Relaxed structures from a DFT study of H in place of O at the 180° domain wall on (21-30) in wurtzite ZnO

They can include metastable forms and reference structures, such as a clean host or a free molecule. Learned potentials proposed many of the starting structures, and made any amorphous part.

The defect with the wall at one place (HO107Zn108, charge +1), relaxed in r2SCAN+rVV10:
216
Lattice="10.3901 0 0 0 8.5351 0 -0.0003 3.0373 28.6637" pbc="T T T"
O 2.872 0.243 0.391
O 8.066 0.242 0.391
Zn 4.9 0.252 0.398
Zn 10.095 0.251 0.396
O 0.274 2.062 0.755
Zn 2.302 2.051 0.758
O 5.47 2.063 0.755
Zn 7.498 2.051 0.759
O 2.872 5.737 1.465
Zn 4.898 5.739 1.474
O 8.067 5.736 1.466
Zn 10.093 5.738 1.474
O 0.296 7.563 1.798
Zn 2.27 7.558 1.783
O 5.492 7.563 1.799
Zn 7.466 7.558 1.785
O 2.892 2.686 2.507
Zn 4.864 2.685 2.495
O 8.087 2.685 2.508
Zn 10.059 2.684 2.495
Zn 2.268 4.513 2.848
Zn 7.464 4.513 2.85
O 0.295 4.509 2.864
O 5.491 4.51 2.864
O 2.89 8.174 3.558
Zn 4.861 8.176 3.554
O 8.085 8.174 3.561
Zn 10.055 8.175 3.554
O 0.292 1.466 3.918
Zn 2.264 1.464 3.907
O 5.488 1.467 3.916
Zn 7.459 1.464 3.91
O 2.889 5.123 4.62
Zn 4.86 5.124 4.614
O 8.084 5.123 4.624
Zn 10.054 5.122 4.614
O 0.291 6.952 4.969
Zn 2.265 6.953 4.953
O 5.487 6.953 4.968
Zn 7.46 6.953 4.958
O 2.887 2.076 5.676
Zn 4.859 2.076 5.664
O 8.082 2.076 5.681
Zn 10.054 2.074 5.666
O 0.288 3.903 6.033
Zn 2.261 3.905 6.013
O 5.484 3.905 6.032
Zn 7.456 3.905 6.019
O 2.885 7.563 6.729
Zn 4.858 7.563 6.715
O 8.079 7.562 6.736
Zn 10.051 7.563 6.713
O 0.285 0.854 7.092
Zn 2.258 0.855 7.067
O 5.48 0.856 7.087
Zn 7.452 0.856 7.073
O 2.879 4.517 7.789
Zn 4.852 4.518 7.774
O 8.075 4.518 7.796
Zn 10.045 4.514 7.774
O 0.282 6.345 8.146
Zn 2.256 6.346 8.119
O 5.475 6.347 8.146
Zn 7.447 6.347 8.129
O 2.873 1.465 8.846
Zn 4.847 1.467 8.829
Zn 10.042 1.467 8.832
O 8.072 1.465 8.853
O 0.275 3.297 9.206
Zn 2.249 3.293 9.171
O 5.469 3.296 9.198
Zn 7.439 3.293 9.178
O 2.863 6.958 9.903
Zn 4.838 6.964 9.882
O 8.067 6.955 9.916
Zn 10.036 6.971 9.868
Zn 2.241 8.787 10.236
Zn 7.438 8.788 10.248
O 0.265 8.793 10.281
O 5.467 8.788 10.26
Zn 4.838 3.903 10.94
Zn 10.014 3.909 10.932
O 2.864 3.904 10.951
O 8.05 3.91 10.961
O 0.268 5.734 11.321
Zn 2.249 5.728 11.28
O 5.436 5.741 11.319
Zn 7.4 5.731 11.286
O 2.857 9.393 12.017
Zn 4.835 9.399 12.004
O 8.063 9.399 12.029
Zn 10.032 9.441 12.014
Zn 2.243 2.686 12.335
O 0.264 2.741 12.398
O 5.456 2.694 12.372
Zn 7.424 2.693 12.356
Zn 9.955 6.495 12.916
O 2.802 6.322 13.087
O 8.052 6.34 13.073
Zn 4.799 6.351 13.061
O 0.269 8.19 13.438
Zn 2.248 8.181 13.418
O 5.44 8.167 13.419
Zn 7.402 8.183 13.417
O 2.832 3.307 14.118
Zn 4.823 3.293 14.127
O 8.094 3.329 14.118
Zn 10.037 3.303 14.146
Zn 2.264 5.112 14.495
O 5.433 5.13 14.472
Zn 7.39 5.127 14.48
H 0.291 5.062 14.567
O 2.888 8.774 15.175
Zn 4.866 8.792 15.202
O 8.068 8.786 15.169
Zn 10.034 8.815 15.213
O 0.266 2.104 15.512
Zn 2.303 2.055 15.518
O 5.453 2.085 15.509
Zn 7.477 2.077 15.497
O 2.813 5.72 16.223
O 8.121 5.741 16.176
Zn 4.868 5.76 16.233
Zn 10.117 5.753 16.199
O 0.283 7.547 16.542
Zn 7.499 7.541 16.571
Zn 2.321 7.56 16.586
O 5.468 7.556 16.578
Zn 0.325 2.682 17.407
O 2.344 2.66 17.367
Zn 5.509 2.694 17.389
O 7.539 2.685 17.353
O 4.926 4.505 17.72
Zn 8.122 4.488 17.724
O 10.161 4.512 17.684
Zn 2.908 4.465 17.761
Zn 0.317 8.159 18.449
O 2.336 8.16 18.43
O 7.545 8.162 18.417
Zn 5.522 8.171 18.461
Zn 2.952 9.977 18.78
O 4.923 9.994 18.764
Zn 8.132 9.989 18.76
O 10.109 9.982 18.758
Zn 0.349 5.118 19.475
O 2.317 5.116 19.478
Zn 5.548 5.119 19.479
O 7.521 5.116 19.45
Zn 2.947 6.941 19.84
O 4.918 6.942 19.826
Zn 8.136 6.945 19.832
O 10.108 6.937 19.819
Zn 0.348 10.597 20.542
O 2.318 10.599 20.524
Zn 5.546 10.605 20.546
O 7.516 10.599 20.516
Zn 2.947 3.889 20.896
O 4.918 3.898 20.872
Zn 8.137 3.892 20.882
O 10.109 3.892 20.859
Zn 0.345 7.55 21.598
O 2.315 7.551 21.584
Zn 5.54 7.553 21.605
O 7.51 7.55 21.58
Zn 2.939 9.38 21.948
O 4.912 9.382 21.933
Zn 8.133 9.381 21.942
O 10.106 9.379 21.93
Zn 0.339 4.5 22.639
O 2.311 4.503 22.636
Zn 5.537 4.504 22.648
O 7.509 4.503 22.627
Zn 2.937 6.33 23.004
O 4.909 6.33 22.992
Zn 8.133 6.331 23.001
O 10.105 6.328 22.987
Zn 0.337 9.987 23.707
O 2.311 9.989 23.698
Zn 5.533 9.989 23.709
O 7.506 9.989 23.693
O 4.909 3.285 24.042
Zn 8.133 3.284 24.045
O 10.103 3.284 24.037
Zn 2.938 3.283 24.05
Zn 0.339 6.94 24.756
O 2.31 6.939 24.753
Zn 5.535 6.942 24.76
O 7.506 6.939 24.75
Zn 2.938 8.765 25.109
O 4.909 8.768 25.106
Zn 8.133 8.766 25.107
O 10.103 8.767 25.104
Zn 0.335 3.892 25.811
O 2.307 3.897 25.802
Zn 5.531 3.893 25.814
O 7.503 3.896 25.798
Zn 2.935 5.72 26.171
O 4.906 5.72 26.16
Zn 8.13 5.72 26.17
O 10.101 5.719 26.158
Zn 0.333 9.382 26.878
O 2.307 9.378 26.867
Zn 5.529 9.383 26.88
O 7.503 9.378 26.865
Zn 2.902 11.203 27.19
O 4.928 11.205 27.199
Zn 8.097 11.203 27.188
O 10.123 11.204 27.197
O 2.33 6.343 27.912
O 7.526 6.342 27.912
Zn 0.302 6.354 27.906
Zn 5.498 6.355 27.907
Zn 2.9 8.154 28.265
O 4.928 8.163 28.274
Zn 8.095 8.154 28.265
O 10.123 8.163 28.273

The defect with the wall at one place (HO107Zn108, charge +1), relaxed in r2SCAN+rVV10:
216
Lattice="10.3901 0 0 0 8.5351 0 -0.0003 3.0373 28.6637" pbc="T T T"
O 2.87 0.243 0.393
O 8.064 0.242 0.394
Zn 4.898 0.251 0.403
Zn 10.092 0.25 0.403
O 0.272 2.062 0.753
Zn 2.301 2.051 0.758
O 5.468 2.062 0.753
Zn 7.497 2.051 0.759
O 2.871 5.736 1.465
Zn 4.897 5.737 1.476
O 8.066 5.735 1.467
Zn 10.092 5.736 1.476
O 0.296 7.56 1.8
Zn 2.27 7.557 1.786
O 5.492 7.561 1.799
Zn 7.466 7.557 1.789
O 2.894 2.684 2.504
Zn 4.865 2.683 2.496
O 8.089 2.684 2.507
Zn 10.06 2.682 2.496
Zn 2.27 4.511 2.849
O 0.297 4.506 2.863
O 5.493 4.507 2.863
Zn 7.465 4.511 2.852
O 2.893 8.171 3.558
Zn 4.864 8.173 3.558
O 8.088 8.17 3.562
Zn 10.058 8.171 3.559
O 0.296 1.463 3.915
Zn 2.267 1.461 3.906
O 5.492 1.464 3.913
Zn 7.463 1.462 3.91
O 2.895 5.119 4.619
Zn 4.865 5.12 4.616
O 8.089 5.119 4.623
Zn 10.059 5.118 4.616
O 0.297 6.947 4.971
Zn 2.27 6.949 4.954
O 5.493 6.949 4.968
Zn 7.466 6.949 4.961
O 2.895 2.072 5.673
Zn 4.867 2.072 5.664
O 8.089 2.072 5.678
Zn 10.061 2.069 5.666
O 0.296 3.898 6.031
Zn 2.269 3.9 6.014
O 5.492 3.9 6.03
Zn 7.464 3.901 6.02
O 2.894 7.557 6.728
Zn 4.867 7.557 6.718
O 8.089 7.556 6.736
Zn 10.061 7.554 6.721
O 0.295 0.848 7.086
Zn 2.267 0.85 7.064
O 5.491 0.851 7.083
Zn 7.463 0.851 7.072
O 2.891 4.511 7.786
Zn 4.863 4.512 7.775
O 8.086 4.511 7.795
Zn 10.057 4.508 7.775
Zn 2.265 6.339 8.118
O 5.489 6.34 8.144
Zn 7.46 6.34 8.132
O 0.292 6.337 8.151
O 2.887 1.46 8.84
Zn 4.86 1.462 8.826
O 8.084 1.461 8.848
Zn 10.055 1.456 8.83
O 0.291 3.286 9.198
Zn 2.264 3.287 9.171
O 5.482 3.291 9.199
Zn 7.453 3.288 9.181
O 2.884 6.948 9.898
O 8.078 6.947 9.916
Zn 10.048 6.948 9.889
Zn 4.859 6.952 9.886
Zn 2.256 8.776 10.226
Zn 7.451 8.78 10.238
O 0.283 8.776 10.267
O 5.48 8.781 10.253
O 2.882 3.899 10.95
Zn 4.856 3.902 10.941
Zn 10.033 3.892 10.927
O 8.067 3.901 10.963
O 0.278 5.717 11.33
Zn 2.255 5.722 11.27
O 5.468 5.735 11.322
Zn 7.438 5.727 11.301
O 2.873 9.385 12.005
Zn 4.849 9.392 11.994
O 8.071 9.391 12.02
Zn 10.039 9.389 12.005
Zn 2.251 2.675 12.328
O 0.274 2.693 12.375
O 5.468 2.687 12.375
Zn 7.438 2.683 12.358
Zn 10.036 6.351 13.037
O 2.825 6.329 13.072
Zn 4.813 6.346 13.058
O 8.094 6.327 13.09
O 0.265 8.144 13.433
Zn 2.243 8.18 13.398
O 5.46 8.164 13.413
Zn 7.427 8.163 13.397
O 2.826 3.305 14.113
Zn 4.812 3.301 14.111
O 8.099 3.325 14.122
Zn 10.045 3.326 14.096
H 0.311 5.07 14.327
Zn 2.221 5.111 14.447
O 5.434 5.129 14.479
Zn 7.39 5.121 14.466
O 2.866 8.793 15.156
Zn 4.843 8.797 15.168
O 8.057 8.793 15.158
Zn 10.022 8.825 15.169
O 0.266 2.129 15.502
Zn 2.246 2.072 15.54
O 5.466 2.09 15.513
Zn 7.436 2.087 15.519
O 2.81 5.72 16.192
Zn 4.807 5.745 16.244
O 8.056 5.737 16.223
Zn 9.941 5.861 16.529
Zn 7.424 7.578 16.535
O 0.269 7.603 16.551
Zn 2.309 7.571 16.555
O 5.411 7.564 16.566
O 2.856 2.685 17.272
Zn 4.889 2.708 17.274
O 8.044 2.697 17.263
Zn 10.064 2.717 17.274
O 0.278 4.521 17.632
Zn 2.318 4.495 17.643
O 5.419 4.533 17.633
Zn 7.435 4.488 17.631
O 2.345 8.162 18.41
Zn 5.494 8.182 18.445
O 7.524 8.16 18.397
Zn 0.335 8.216 18.462
Zn 2.915 9.974 18.805
O 4.937 9.998 18.778
Zn 8.086 9.969 18.789
O 10.119 10.01 18.774
Zn 0.338 5.128 19.547
O 2.346 5.12 19.483
Zn 5.497 5.133 19.523
O 7.524 5.122 19.472
Zn 2.942 6.946 19.831
Zn 8.126 6.945 19.813
O 4.91 6.957 19.828
O 10.106 6.952 19.797
Zn 0.338 10.611 20.543
O 2.309 10.604 20.529
Zn 5.539 10.608 20.543
O 7.51 10.606 20.524
Zn 2.943 3.892 20.896
O 4.911 3.897 20.887
Zn 8.126 3.902 20.881
O 10.1 3.898 20.887
Zn 0.336 7.561 21.594
O 2.307 7.557 21.576
Zn 5.544 7.566 21.605
O 7.514 7.557 21.569
O 4.908 9.389 21.938
Zn 8.132 9.385 21.949
O 10.104 9.386 21.933
Zn 2.937 9.381 21.954
O 2.309 4.507 22.638
O 7.507 4.506 22.635
Zn 0.339 4.507 22.666
Zn 5.537 4.51 22.662
Zn 2.934 6.338 22.997
O 4.907 6.338 22.987
Zn 8.129 6.337 22.995
O 10.102 6.338 22.982
Zn 0.335 9.99 23.711
O 2.308 9.992 23.699
Zn 5.53 9.994 23.714
O 7.503 9.992 23.697
O 4.906 3.288 24.048
O 10.1 3.284 24.049
Zn 2.936 3.287 24.054
Zn 8.13 3.286 24.051
O 2.308 6.942 24.748
O 7.503 6.941 24.746
Zn 0.337 6.945 24.756
Zn 5.532 6.946 24.76
Zn 2.936 8.768 25.112
O 4.906 8.771 25.108
Zn 8.13 8.768 25.111
O 10.101 8.769 25.106
Zn 0.333 3.894 25.822
O 2.305 3.899 25.805
Zn 5.529 3.895 25.822
O 7.501 3.898 25.803
Zn 2.932 5.724 26.169
O 4.904 5.723 26.158
Zn 8.127 5.724 26.169
O 10.099 5.723 26.155
Zn 0.331 9.383 26.882
O 2.305 9.379 26.867
Zn 5.527 9.384 26.883
O 7.5 9.379 26.867
Zn 2.899 11.203 27.193
O 4.925 11.205 27.201
Zn 8.094 11.204 27.193
O 10.12 11.204 27.202
O 2.327 6.344 27.91
O 7.524 6.343 27.91
Zn 0.298 6.354 27.907
Zn 5.495 6.355 27.908
Zn 2.897 8.154 28.267
O 4.926 8.163 28.274
Zn 8.092 8.154 28.268
O 10.12 8.162 28.273
